Relaxed structures from a DFT study of Mo(NH2)(CO)5 adsorbed on Mo/N-terminated β-Mo2N(001)

They can include metastable forms and reference structures, such as a clean host or a free molecule. Learned potentials proposed many of the starting structures, and made any amorphous part.

A slab (C5H2Mo109N55O5), relaxed in rev-vdW-DF2 with the first 108 atoms held:
176
Lattice="12.7318 0 0 0 12.7318 0 0 0 27.5" pbc="T T F"
Mo 2.132 0 6
Mo 6.376 0 6
Mo 10.62 0 6
Mo 2.132 4.244 6
Mo 6.376 4.244 6
Mo 10.62 4.244 6
Mo 2.132 8.488 6
Mo 6.376 8.488 6
Mo 10.62 8.488 6
N 0.01 0 6.094
N 4.254 0 6.094
N 8.498 0 6.094
N 0.01 4.244 6.094
N 4.254 4.244 6.094
N 8.498 4.244 6.094
N 0.01 8.488 6.094
N 4.254 8.488 6.094
N 8.498 8.488 6.094
Mo 0.01 2.122 6.189
Mo 4.254 2.122 6.189
Mo 8.498 2.122 6.189
Mo 0.01 6.366 6.189
Mo 4.254 6.366 6.189
Mo 8.498 6.366 6.189
Mo 0.01 10.61 6.189
Mo 4.254 10.61 6.189
Mo 8.498 10.61 6.189
Mo 2.132 2.122 7.997
Mo 6.376 2.122 7.997
Mo 10.62 2.122 7.997
Mo 2.132 6.366 7.997
Mo 6.376 6.366 7.997
Mo 10.62 6.366 7.997
Mo 2.132 10.61 7.997
Mo 6.376 10.61 7.997
Mo 10.62 10.61 7.997
N 2.132 0 8.091
N 6.376 0 8.091
N 10.62 0 8.091
N 2.132 4.244 8.091
N 6.376 4.244 8.091
N 10.62 4.244 8.091
N 2.132 8.488 8.091
N 6.376 8.488 8.091
N 10.62 8.488 8.091
Mo 0.01 0 8.185
Mo 4.254 0 8.185
Mo 8.498 0 8.185
Mo 0.01 4.244 8.185
Mo 4.254 4.244 8.185
Mo 8.498 4.244 8.185
Mo 0.01 8.488 8.185
Mo 4.254 8.488 8.185
Mo 8.498 8.488 8.185
Mo 0.01 2.122 9.993
Mo 4.254 2.122 9.993
Mo 8.498 2.122 9.993
Mo 0.01 6.366 9.993
Mo 4.254 6.366 9.993
Mo 8.498 6.366 9.993
Mo 0.01 10.61 9.993
Mo 4.254 10.61 9.993
Mo 8.498 10.61 9.993
N 2.132 2.122 10.088
N 6.376 2.122 10.088
N 10.62 2.122 10.088
N 2.132 6.366 10.088
N 6.376 6.366 10.088
N 10.62 6.366 10.088
N 2.132 10.61 10.088
N 6.376 10.61 10.088
N 10.62 10.61 10.088
Mo 2.132 0 10.182
Mo 6.376 0 10.182
Mo 10.62 0 10.182
Mo 2.132 4.244 10.182
Mo 6.376 4.244 10.182
Mo 10.62 4.244 10.182
Mo 2.132 8.488 10.182
Mo 6.376 8.488 10.182
Mo 10.62 8.488 10.182
Mo 0.01 0 11.99
Mo 4.254 0 11.99
Mo 8.498 0 11.99
Mo 0.01 4.244 11.99
Mo 4.254 4.244 11.99
Mo 8.498 4.244 11.99
Mo 0.01 8.488 11.99
Mo 4.254 8.488 11.99
Mo 8.498 8.488 11.99
N 0.01 2.122 12.084
N 4.254 2.122 12.084
N 8.498 2.122 12.084
N 0.01 6.366 12.084
N 4.254 6.366 12.084
N 8.498 6.366 12.084
N 0.01 10.61 12.084
N 4.254 10.61 12.084
N 8.498 10.61 12.084
Mo 2.132 2.122 12.178
Mo 6.376 2.122 12.178
Mo 10.62 2.122 12.178
Mo 2.132 6.366 12.178
Mo 6.376 6.366 12.178
Mo 10.62 6.366 12.178
Mo 2.132 10.61 12.178
Mo 6.376 10.61 12.178
Mo 10.62 10.61 12.178
N 0.01 4.238 14.043
N 4.248 4.234 14.045
Mo 6.388 4.248 14.036
Mo 10.608 4.296 14.029
N 0 12.723 14.04
N 8.491 12.729 14.02
Mo 10.601 12.708 14.008
N 8.494 4.25 14.094
N 0.01 8.486 14.059
Mo 2.132 8.5 14.148
N 4.255 8.491 14.057
N 8.499 8.497 14.059
N 4.253 12.73 14.072
Mo 2.104 0.002 14.176
Mo 0.089 2.106 14.242
Mo 8.444 2.104 14.238
Mo 2.132 4.234 14.162
Mo 4.273 6.373 14.248
Mo 6.38 8.508 14.151
Mo 10.618 8.463 14.156
Mo 6.408 12.729 14.182
Mo 4.202 2.119 14.252
Mo 8.517 6.347 14.274
Mo 12.714 6.364 14.254
Mo 0.009 10.626 14.268
Mo 4.269 10.61 14.265
Mo 8.491 10.633 14.282
Mo 2.134 6.385 15.949
Mo 6.368 6.378 15.947
Mo 10.632 10.594 15.929
Mo 2.174 2.132 15.963
Mo 6.348 2.143 15.996
Mo 10.698 2.096 15.97
Mo 0.045 4.237 16.032
Mo 4.187 4.295 16.038
Mo 10.629 6.36 15.968
Mo 8.499 8.482 16.049
Mo 2.141 10.594 15.974
Mo 6.36 10.61 15.98
Mo 0.069 0.065 16.106
Mo 8.436 0.065 16.147
N 6.298 4.323 16.11
N 10.657 4.289 16.125
Mo 4.266 8.47 16.054
Mo 12.725 8.496 16.05
Mo 4.232 12.7 16.06
N 10.6 12.651 16.072
Mo 8.52 4.002 16.235
N 2.129 8.484 16.308
N 6.383 8.507 16.321
N 10.615 8.48 16.332
N 6.318 12.724 16.335
N 2.157 0 16.353
N 2.111 4.253 16.357
C 7.695 2.909 17.747
C 11.421 1.55 17.864
O 12.359 0.762 18.121
O 6.556 2.473 18.079
N 8.634 0.271 18.259
H 7.731 0.23 18.742
Mo 9.632 2.361 18.726
H 9.221 12.275 18.681
C 10.428 4.153 18.955
O 10.905 5.218 19.05
C 10.718 1.59 20.214
C 8.397 2.771 20.28
O 11.343 1.144 21.078
O 7.759 3.01 21.21

A slab (C5H2Mo109N55O5), relaxed in rev-vdW-DF2 with the first 108 atoms held:
176
Lattice="12.7318 0 0 0 12.7318 0 0 0 27.5" pbc="T T F"
Mo 2.132 0 6
Mo 6.376 0 6
Mo 10.62 0 6
Mo 2.132 4.244 6
Mo 6.376 4.244 6
Mo 10.62 4.244 6
Mo 2.132 8.488 6
Mo 6.376 8.488 6
Mo 10.62 8.488 6
N 0.01 0 6.094
N 4.254 0 6.094
N 8.498 0 6.094
N 0.01 4.244 6.094
N 4.254 4.244 6.094
N 8.498 4.244 6.094
N 0.01 8.488 6.094
N 4.254 8.488 6.094
N 8.498 8.488 6.094
Mo 0.01 2.122 6.189
Mo 4.254 2.122 6.189
Mo 8.498 2.122 6.189
Mo 0.01 6.366 6.189
Mo 4.254 6.366 6.189
Mo 8.498 6.366 6.189
Mo 0.01 10.61 6.189
Mo 4.254 10.61 6.189
Mo 8.498 10.61 6.189
Mo 2.132 2.122 7.997
Mo 6.376 2.122 7.997
Mo 10.62 2.122 7.997
Mo 2.132 6.366 7.997
Mo 6.376 6.366 7.997
Mo 10.62 6.366 7.997
Mo 2.132 10.61 7.997
Mo 6.376 10.61 7.997
Mo 10.62 10.61 7.997
N 2.132 0 8.091
N 6.376 0 8.091
N 10.62 0 8.091
N 2.132 4.244 8.091
N 6.376 4.244 8.091
N 10.62 4.244 8.091
N 2.132 8.488 8.091
N 6.376 8.488 8.091
N 10.62 8.488 8.091
Mo 0.01 0 8.185
Mo 4.254 0 8.185
Mo 8.498 0 8.185
Mo 0.01 4.244 8.185
Mo 4.254 4.244 8.185
Mo 8.498 4.244 8.185
Mo 0.01 8.488 8.185
Mo 4.254 8.488 8.185
Mo 8.498 8.488 8.185
Mo 0.01 2.122 9.993
Mo 4.254 2.122 9.993
Mo 8.498 2.122 9.993
Mo 0.01 6.366 9.993
Mo 4.254 6.366 9.993
Mo 8.498 6.366 9.993
Mo 0.01 10.61 9.993
Mo 4.254 10.61 9.993
Mo 8.498 10.61 9.993
N 2.132 2.122 10.088
N 6.376 2.122 10.088
N 10.62 2.122 10.088
N 2.132 6.366 10.088
N 6.376 6.366 10.088
N 10.62 6.366 10.088
N 2.132 10.61 10.088
N 6.376 10.61 10.088
N 10.62 10.61 10.088
Mo 2.132 0 10.182
Mo 6.376 0 10.182
Mo 10.62 0 10.182
Mo 2.132 4.244 10.182
Mo 6.376 4.244 10.182
Mo 10.62 4.244 10.182
Mo 2.132 8.488 10.182
Mo 6.376 8.488 10.182
Mo 10.62 8.488 10.182
Mo 0.01 0 11.99
Mo 4.254 0 11.99
Mo 8.498 0 11.99
Mo 0.01 4.244 11.99
Mo 4.254 4.244 11.99
Mo 8.498 4.244 11.99
Mo 0.01 8.488 11.99
Mo 4.254 8.488 11.99
Mo 8.498 8.488 11.99
N 0.01 2.122 12.084
N 4.254 2.122 12.084
N 8.498 2.122 12.084
N 0.01 6.366 12.084
N 4.254 6.366 12.084
N 8.498 6.366 12.084
N 0.01 10.61 12.084
N 4.254 10.61 12.084
N 8.498 10.61 12.084
Mo 2.132 2.122 12.178
Mo 6.376 2.122 12.178
Mo 10.62 2.122 12.178
Mo 2.132 6.366 12.178
Mo 6.376 6.366 12.178
Mo 10.62 6.366 12.178
Mo 2.132 10.61 12.178
Mo 6.376 10.61 12.178
Mo 10.62 10.61 12.178
N 0.009 4.241 14.039
N 4.246 4.234 14.046
Mo 6.385 4.248 14.014
Mo 10.613 4.306 13.963
N 0 12.72 14.043
N 8.489 12.724 14.025
Mo 10.601 12.698 14.013
N 8.497 4.249 14.096
N 0.008 8.485 14.063
Mo 2.131 8.497 14.149
N 4.255 8.49 14.058
N 8.502 8.496 14.062
N 4.253 12.729 14.074
Mo 2.106 -0.001 14.178
Mo 0.103 2.104 14.234
Mo 8.43 2.109 14.237
Mo 2.129 4.235 14.163
Mo 4.269 6.375 14.249
Mo 6.38 8.505 14.152
Mo 10.619 8.46 14.17
Mo 6.409 12.73 14.191
Mo 4.207 2.117 14.253
Mo 8.518 6.347 14.277
Mo 12.714 6.364 14.26
Mo 0 10.624 14.272
Mo 4.271 10.61 14.265
Mo 8.5 10.632 14.287
Mo 10.698 2.114 15.931
Mo 6.37 6.378 15.943
Mo 10.631 10.592 15.942
Mo 2.179 2.123 15.962
Mo 6.341 2.136 15.997
Mo 0.069 4.215 16.026
Mo 4.187 4.295 16.038
N 10.654 4.26 16.018
Mo 10.624 6.326 15.998
Mo 2.132 6.386 15.951
Mo 2.137 10.595 15.976
Mo 6.367 10.615 15.984
Mo 0.061 0.068 16.108
N 6.293 4.32 16.087
Mo 4.268 8.479 16.055
Mo 8.497 8.487 16.051
Mo 12.728 8.498 16.055
Mo 4.237 12.693 16.062
N 10.607 12.657 16.079
Mo 8.459 0.085 16.152
Mo 8.487 4.01 16.242
N 2.132 8.484 16.311
N 6.383 8.508 16.322
N 10.616 8.473 16.338
N 6.33 12.726 16.346
N 2.121 4.249 16.363
N 2.158 12.729 16.356
C 11.435 1.665 17.822
C 7.656 2.966 17.752
O 12.325 0.836 18.114
O 6.535 2.493 18.087
N 8.743 0.429 18.264
O 10.527 5.619 18.465
C 10.215 4.478 18.615
Mo 9.662 2.6 18.677
H 9.38 12.47 18.676
H 7.864 0.358 18.788
C 10.953 2.218 20.165
C 8.407 2.925 20.227
O 11.707 2.046 21.023
O 7.734 3.091 21.148

A slab (C5H2Mo109N55O5), relaxed in rev-vdW-DF2 with the first 108 atoms held:
176
Lattice="12.7318 0 0 0 12.7318 0 0 0 27.5" pbc="T T F"
Mo 2.132 0 6
Mo 6.376 0 6
Mo 10.62 0 6
Mo 2.132 4.244 6
Mo 6.376 4.244 6
Mo 10.62 4.244 6
Mo 2.132 8.488 6
Mo 6.376 8.488 6
Mo 10.62 8.488 6
N 0.01 0 6.094
N 4.254 0 6.094
N 8.498 0 6.094
N 0.01 4.244 6.094
N 4.254 4.244 6.094
N 8.498 4.244 6.094
N 0.01 8.488 6.094
N 4.254 8.488 6.094
N 8.498 8.488 6.094
Mo 0.01 2.122 6.189
Mo 4.254 2.122 6.189
Mo 8.498 2.122 6.189
Mo 0.01 6.366 6.189
Mo 4.254 6.366 6.189
Mo 8.498 6.366 6.189
Mo 0.01 10.61 6.189
Mo 4.254 10.61 6.189
Mo 8.498 10.61 6.189
Mo 2.132 2.122 7.997
Mo 6.376 2.122 7.997
Mo 10.62 2.122 7.997
Mo 2.132 6.366 7.997
Mo 6.376 6.366 7.997
Mo 10.62 6.366 7.997
Mo 2.132 10.61 7.997
Mo 6.376 10.61 7.997
Mo 10.62 10.61 7.997
N 2.132 0 8.091
N 6.376 0 8.091
N 10.62 0 8.091
N 2.132 4.244 8.091
N 6.376 4.244 8.091
N 10.62 4.244 8.091
N 2.132 8.488 8.091
N 6.376 8.488 8.091
N 10.62 8.488 8.091
Mo 0.01 0 8.185
Mo 4.254 0 8.185
Mo 8.498 0 8.185
Mo 0.01 4.244 8.185
Mo 4.254 4.244 8.185
Mo 8.498 4.244 8.185
Mo 0.01 8.488 8.185
Mo 4.254 8.488 8.185
Mo 8.498 8.488 8.185
Mo 0.01 2.122 9.993
Mo 4.254 2.122 9.993
Mo 8.498 2.122 9.993
Mo 0.01 6.366 9.993
Mo 4.254 6.366 9.993
Mo 8.498 6.366 9.993
Mo 0.01 10.61 9.993
Mo 4.254 10.61 9.993
Mo 8.498 10.61 9.993
N 2.132 2.122 10.088
N 6.376 2.122 10.088
N 10.62 2.122 10.088
N 2.132 6.366 10.088
N 6.376 6.366 10.088
N 10.62 6.366 10.088
N 2.132 10.61 10.088
N 6.376 10.61 10.088
N 10.62 10.61 10.088
Mo 2.132 0 10.182
Mo 6.376 0 10.182
Mo 10.62 0 10.182
Mo 2.132 4.244 10.182
Mo 6.376 4.244 10.182
Mo 10.62 4.244 10.182
Mo 2.132 8.488 10.182
Mo 6.376 8.488 10.182
Mo 10.62 8.488 10.182
Mo 0.01 0 11.99
Mo 4.254 0 11.99
Mo 8.498 0 11.99
Mo 0.01 4.244 11.99
Mo 4.254 4.244 11.99
Mo 8.498 4.244 11.99
Mo 0.01 8.488 11.99
Mo 4.254 8.488 11.99
Mo 8.498 8.488 11.99
N 0.01 2.122 12.084
N 4.254 2.122 12.084
N 8.498 2.122 12.084
N 0.01 6.366 12.084
N 4.254 6.366 12.084
N 8.498 6.366 12.084
N 0.01 10.61 12.084
N 4.254 10.61 12.084
N 8.498 10.61 12.084
Mo 2.132 2.122 12.178
Mo 6.376 2.122 12.178
Mo 10.62 2.122 12.178
Mo 2.132 6.366 12.178
Mo 6.376 6.366 12.178
Mo 10.62 6.366 12.178
Mo 2.132 10.61 12.178
Mo 6.376 10.61 12.178
Mo 10.62 10.61 12.178
N 0.01 4.238 14.042
N 4.248 4.234 14.045
Mo 6.388 4.248 14.034
Mo 10.609 4.298 14.023
N 0 12.723 14.04
N 8.491 12.729 14.02
Mo 10.601 12.708 14.009
N 8.495 4.25 14.095
N 0.01 8.486 14.059
Mo 2.132 8.5 14.148
N 4.255 8.491 14.057
N 8.5 8.497 14.06
N 4.253 12.73 14.072
Mo 2.104 0.002 14.176
Mo 0.09 2.106 14.241
Mo 8.443 2.105 14.238
Mo 2.132 4.234 14.162
Mo 4.273 6.373 14.248
Mo 6.38 8.508 14.151
Mo 10.618 8.462 14.157
Mo 6.408 12.729 14.183
Mo 4.202 2.119 14.252
Mo 8.517 6.347 14.274
Mo 12.714 6.364 14.255
Mo 0.008 10.626 14.269
Mo 4.27 10.61 14.265
Mo 8.492 10.633 14.282
Mo 2.134 6.385 15.949
Mo 6.368 6.378 15.947
Mo 10.632 10.595 15.93
Mo 2.174 2.131 15.963
Mo 6.346 2.141 15.995
Mo 10.697 2.099 15.967
Mo 0.047 4.235 16.032
Mo 4.186 4.295 16.038
Mo 10.63 6.358 15.97
Mo 8.499 8.482 16.049
Mo 2.141 10.594 15.974
Mo 6.361 10.61 15.98
Mo 0.068 0.065 16.106
Mo 8.438 0.067 16.147
N 6.298 4.322 16.107
N 10.656 4.288 16.116
Mo 4.267 8.47 16.054
Mo 12.725 8.496 16.051
Mo 4.232 12.699 16.06
N 10.6 12.652 16.073
Mo 8.516 4.002 16.237
N 2.13 8.485 16.308
N 6.383 8.507 16.321
N 10.615 8.48 16.333
N 6.319 12.724 16.336
N 2.157 0 16.354
N 2.112 4.252 16.357
C 7.689 2.914 17.747
C 11.42 1.56 17.863
O 12.354 0.768 18.12
O 6.551 2.475 18.079
N 8.647 0.282 18.259
H 7.746 0.235 18.748
Mo 9.633 2.38 18.722
H 9.24 12.291 18.679
C 10.395 4.19 18.928
O 10.844 5.268 19.006
C 10.745 1.656 20.215
C 8.388 2.765 20.273
O 11.388 1.244 21.082
O 7.74 2.985 21.202

A slab (C5H2Mo109N55O5), relaxed in rev-vdW-DF2 with the first 108 atoms held:
176
Lattice="12.7318 0 0 0 12.7318 0 0 0 27.5" pbc="T T F"
Mo 2.132 0 6
Mo 6.376 0 6
Mo 10.62 0 6
Mo 2.132 4.244 6
Mo 6.376 4.244 6
Mo 10.62 4.244 6
Mo 2.132 8.488 6
Mo 6.376 8.488 6
Mo 10.62 8.488 6
N 0.01 0 6.094
N 4.254 0 6.094
N 8.498 0 6.094
N 0.01 4.244 6.094
N 4.254 4.244 6.094
N 8.498 4.244 6.094
N 0.01 8.488 6.094
N 4.254 8.488 6.094
N 8.498 8.488 6.094
Mo 0.01 2.122 6.189
Mo 4.254 2.122 6.189
Mo 8.498 2.122 6.189
Mo 0.01 6.366 6.189
Mo 4.254 6.366 6.189
Mo 8.498 6.366 6.189
Mo 0.01 10.61 6.189
Mo 4.254 10.61 6.189
Mo 8.498 10.61 6.189
Mo 2.132 2.122 7.997
Mo 6.376 2.122 7.997
Mo 10.62 2.122 7.997
Mo 2.132 6.366 7.997
Mo 6.376 6.366 7.997
Mo 10.62 6.366 7.997
Mo 2.132 10.61 7.997
Mo 6.376 10.61 7.997
Mo 10.62 10.61 7.997
N 2.132 0 8.091
N 6.376 0 8.091
N 10.62 0 8.091
N 2.132 4.244 8.091
N 6.376 4.244 8.091
N 10.62 4.244 8.091
N 2.132 8.488 8.091
N 6.376 8.488 8.091
N 10.62 8.488 8.091
Mo 0.01 0 8.185
Mo 4.254 0 8.185
Mo 8.498 0 8.185
Mo 0.01 4.244 8.185
Mo 4.254 4.244 8.185
Mo 8.498 4.244 8.185
Mo 0.01 8.488 8.185
Mo 4.254 8.488 8.185
Mo 8.498 8.488 8.185
Mo 0.01 2.122 9.993
Mo 4.254 2.122 9.993
Mo 8.498 2.122 9.993
Mo 0.01 6.366 9.993
Mo 4.254 6.366 9.993
Mo 8.498 6.366 9.993
Mo 0.01 10.61 9.993
Mo 4.254 10.61 9.993
Mo 8.498 10.61 9.993
N 2.132 2.122 10.088
N 6.376 2.122 10.088
N 10.62 2.122 10.088
N 2.132 6.366 10.088
N 6.376 6.366 10.088
N 10.62 6.366 10.088
N 2.132 10.61 10.088
N 6.376 10.61 10.088
N 10.62 10.61 10.088
Mo 2.132 0 10.182
Mo 6.376 0 10.182
Mo 10.62 0 10.182
Mo 2.132 4.244 10.182
Mo 6.376 4.244 10.182
Mo 10.62 4.244 10.182
Mo 2.132 8.488 10.182
Mo 6.376 8.488 10.182
Mo 10.62 8.488 10.182
Mo 0.01 0 11.99
Mo 4.254 0 11.99
Mo 8.498 0 11.99
Mo 0.01 4.244 11.99
Mo 4.254 4.244 11.99
Mo 8.498 4.244 11.99
Mo 0.01 8.488 11.99
Mo 4.254 8.488 11.99
Mo 8.498 8.488 11.99
N 0.01 2.122 12.084
N 4.254 2.122 12.084
N 8.498 2.122 12.084
N 0.01 6.366 12.084
N 4.254 6.366 12.084
N 8.498 6.366 12.084
N 0.01 10.61 12.084
N 4.254 10.61 12.084
N 8.498 10.61 12.084
Mo 2.132 2.122 12.178
Mo 6.376 2.122 12.178
Mo 10.62 2.122 12.178
Mo 2.132 6.366 12.178
Mo 6.376 6.366 12.178
Mo 10.62 6.366 12.178
Mo 2.132 10.61 12.178
Mo 6.376 10.61 12.178
Mo 10.62 10.61 12.178
Mo 6.376 0.02 14.04
N 4.265 8.482 14.023
Mo 6.378 8.477 14.047
N 4.264 12.712 14.007
N 8.501 12.73 14.049
N 0.009 4.249 14.062
Mo 2.131 4.245 14.148
N 4.255 4.239 14.052
N 8.496 4.242 14.059
Mo 10.621 4.235 14.147
N 0.015 8.497 14.071
N 8.5 8.496 14.051
N 0.014 12.729 14.059
Mo 2.163 12.722 14.13
Mo 6.378 4.22 14.153
Mo 2.162 8.493 14.169
Mo 10.61 8.502 14.167
Mo 10.62 12.719 14.161
Mo 0.014 2.13 14.26
Mo 4.268 2.124 14.257
Mo 8.476 2.122 14.259
Mo 0.021 6.372 14.262
Mo 4.251 6.37 14.267
Mo 8.47 6.365 14.261
Mo 0.009 10.616 14.27
Mo 4.215 10.588 14.268
Mo 8.554 10.61 14.254
Mo 12.719 0.055 16.049
Mo 2.116 2.138 15.964
Mo 6.293 2.106 16.015
Mo 10.606 2.125 15.957
Mo 4.255 4.282 16.038
Mo 6.39 6.347 15.958
Mo 2.107 6.355 15.975
Mo 10.614 6.36 15.958
Mo 10.616 10.61 15.972
Mo 8.568 12.724 16.046
Mo 4.258 0.063 16.082
Mo 0.009 4.254 16.059
Mo 8.504 4.265 16.052
N 6.438 8.398 16.13
Mo -0.001 8.458 16.06
Mo 4.218 8.517 16.102
Mo 8.568 8.492 16.052
Mo 2.16 10.637 16.073
N 6.478 12.69 16.119
N 2.113 0.039 16.255
N 2.139 4.245 16.323
N 6.377 4.23 16.313
N 10.621 4.242 16.315
N 2.108 8.462 16.313
Mo 6.178 10.56 16.261
N 10.653 0.001 16.359
N 10.655 8.489 16.361
C 5.11 9.821 17.806
C 4.954 0.86 17.959
O 5.66 1.869 18.126
O 4.611 8.711 18.175
N 2.447 10.769 18.199
H 2.41 9.833 18.619
H 1.69 11.303 18.637
Mo 4.492 11.742 18.819
C 6.312 12.217 19.432
O 7.391 12.498 19.76
C 3.466 0.245 20.015
C 4.623 10.561 20.479
O 2.863 0.953 20.705
O 4.781 9.989 21.467
